Relaxed structures: Ti2Pd9Al

In Ti2Pd9Al, one Al atom in 4 was replaced by Sn or Pb. All runs used one cell of 48 atoms, in which the atoms and the lattice relaxed.

Ti2Pd9Al (P4/mmm), relaxed in r2SCAN:
{"group": "P4/mmm", "cell": {"a": 3.889, "c": 11.64}, "sites": [["Al", "1a", 0, 0, 0], ["Pd", "1c", 0.5, 0.5, 0], ["Pd", "2e", 0, 0.5, 0.5], ["Pd", "2h", 0.5, 0.5, 0.3334], ["Pd", "4i", 0, 0.5, 0.1673], ["Ti", "2g", 0, 0, 0.3288]]}

Ti2Pd9Al (P4/mmm), relaxed in PBEsol:
{"group": "P4/mmm", "cell": {"a": 3.863, "c": 11.568}, "sites": [["Al", "1a", 0, 0, 0], ["Pd", "1c", 0.5, 0.5, 0], ["Pd", "2e", 0, 0.5, 0.5], ["Pd", "2h", 0.5, 0.5, 0.3335], ["Pd", "4i", 0, 0.5, 0.1676], ["Ti", "2g", 0, 0, 0.3294]]}

Sn substituting for Al in Ti2Pd9Al (P4/mmm), 1 in 4, relaxed in r2SCAN:
{"group": "I4/mmm", "cell": {"a": 7.794, "c": 23.382}, "sites": [["Al", "2b", 0, 0, 0.5], ["Al", "4c", 0, 0.5, 0], ["Pd", "8h", 0.2425, 0.2425, 0.5], ["Pd", "16m", 0.2483, 0.2483, 0.1672], ["Pd", "16n", 0, 0.2493, 0.4147], ["Pd", "16n", 0, 0.2499, 0.2504], ["Pd", "16n", 0, 0.2538, 0.0842], ["Sn", "2a", 0, 0, 0], ["Ti", "4e", 0, 0, 0.1653], ["Ti", "4e", 0, 0, 0.3349], ["Ti", "8g", 0, 0.5, 0.1654]]}

Sn substituting for Al in Ti2Pd9Al (P4/mmm), 1 in 4, relaxed in PBEsol:
{"group": "I4/mmm", "cell": {"a": 7.742, "c": 23.239}, "sites": [["Al", "2b", 0, 0, 0.5], ["Al", "4c", 0, 0.5, 0], ["Pd", "8h", 0.2439, 0.2439, 0.5], ["Pd", "16m", 0.2492, 0.2492, 0.1672], ["Pd", "16n", 0, 0.2493, 0.4149], ["Pd", "16n", 0, 0.2499, 0.2502], ["Pd", "16n", 0, 0.2535, 0.0846], ["Sn", "2a", 0, 0, 0], ["Ti", "4e", 0, 0, 0.1655], ["Ti", "4e", 0, 0, 0.3348], ["Ti", "8g", 0, 0.5, 0.1656]]}

Pb substituting for Al in Ti2Pd9Al (P4/mmm), 1 in 4, relaxed in r2SCAN:
{"group": "I4/mmm", "cell": {"a": 7.803, "c": 23.441}, "sites": [["Al", "2b", 0, 0, 0.5], ["Al", "4c", 0, 0.5, 0], ["Pb", "2a", 0, 0, 0], ["Pd", "8h", 0.2387, 0.2387, 0.5], ["Pd", "16m", 0.2481, 0.2481, 0.1675], ["Pd", "16n", 0, 0.2485, 0.414], ["Pd", "16n", 0, 0.2498, 0.2505], ["Pd", "16n", 0, 0.2564, 0.0849], ["Ti", "4e", 0, 0, 0.1657], ["Ti", "4e", 0, 0, 0.3345], ["Ti", "8g", 0, 0.5, 0.1656]]}

Pb substituting for Al in Ti2Pd9Al (P4/mmm), 1 in 4, relaxed in PBEsol:
{"group": "I4/mmm", "cell": {"a": 7.75, "c": 23.293}, "sites": [["Al", "2b", 0, 0, 0.5], ["Al", "4c", 0, 0.5, 0], ["Pb", "2a", 0, 0, 0], ["Pd", "8h", 0.2403, 0.2403, 0.5], ["Pd", "16m", 0.249, 0.249, 0.1675], ["Pd", "16n", 0, 0.2487, 0.4142], ["Pd", "16n", 0, 0.2498, 0.2502], ["Pd", "16n", 0, 0.2559, 0.0853], ["Ti", "4e", 0, 0, 0.1658], ["Ti", "4e", 0, 0, 0.3344], ["Ti", "8g", 0, 0.5, 0.1658]]}
